Relaxed point defects in In2ZnSiAs4 (I-4)

Each is one defect in a periodic cell, named by the atoms that it adds and removes. Nearby atoms may have rearranged, and its site needn't be the most stable one. Unless it was free, the lattice is the bulk crystal's, which may come from another functional.

One Zn vacancy (As32In16Si8Zn7), relaxed in r2SCAN:
63
Lattice="-11.686 0 0 0 -11.686 0 17.529 17.529 11.5791" pbc="T T T"
Zn -8.762 -8.752 0.009
In 0 -5.843 0.003
Zn -2.924 -2.934 0.009
In -5.843 0 0.003
In 0 0 0.013
As -4.18 -7.256 1.468
As 1.646 -7.268 1.489
As -7.506 -4.43 1.468
As -1.646 -4.418 1.489
As -4.188 -1.423 1.469
As 1.661 -1.416 1.476
As -7.498 1.423 1.469
As -1.661 1.416 1.476
Si -2.91 -5.851 2.907
Si 2.91 -5.835 2.907
In -5.852 -2.922 2.912
Si -2.894 -0.034 2.915
Si 2.894 0.034 2.915
In -5.834 2.922 2.912
In -0.04 -2.852 2.962
In 0.04 2.852 2.962
As -4.313 -4.565 4.34
As 1.502 -4.557 4.337
As 4.32 -1.258 4.33
As -4.32 1.258 4.33
As -1.502 4.557 4.337
As 4.313 4.565 4.34
As -1.385 -1.081 4.423
As 1.385 1.081 4.423
In -2.847 -2.848 5.747
In 2.847 2.848 5.747
Zn 5.843 0 5.79
In 8.838 2.847 5.839
Zn 0 5.843 5.796
Zn 5.843 5.843 5.791
In 2.848 8.839 5.839
As 10.606 1.386 7.162
As 4.556 1.502 7.248
As 7.12 4.313 7.245
As 4.566 7.373 7.245
As 7.13 10.184 7.248
As 1.08 10.3 7.162
As 1.258 4.32 7.256
As 10.428 7.366 7.256
In 2.851 11.645 8.623
In 8.835 11.727 8.623
Si 5.834 2.91 8.679
Si 11.652 2.894 8.671
In 2.922 5.834 8.673
In 8.764 5.852 8.673
Si 5.852 8.776 8.679
Si 11.72 8.792 8.671
As 4.43 4.18 10.118
As 10.263 4.188 10.116
As 7.256 7.506 10.118
As 13.109 7.498 10.116
As 4.418 10.04 10.096
As 10.27 10.025 10.109
As 7.268 13.331 10.096
As 13.102 13.347 10.109
Zn 14.62 8.762 11.576
In 11.686 11.686 11.572
Zn 8.752 14.61 11.576
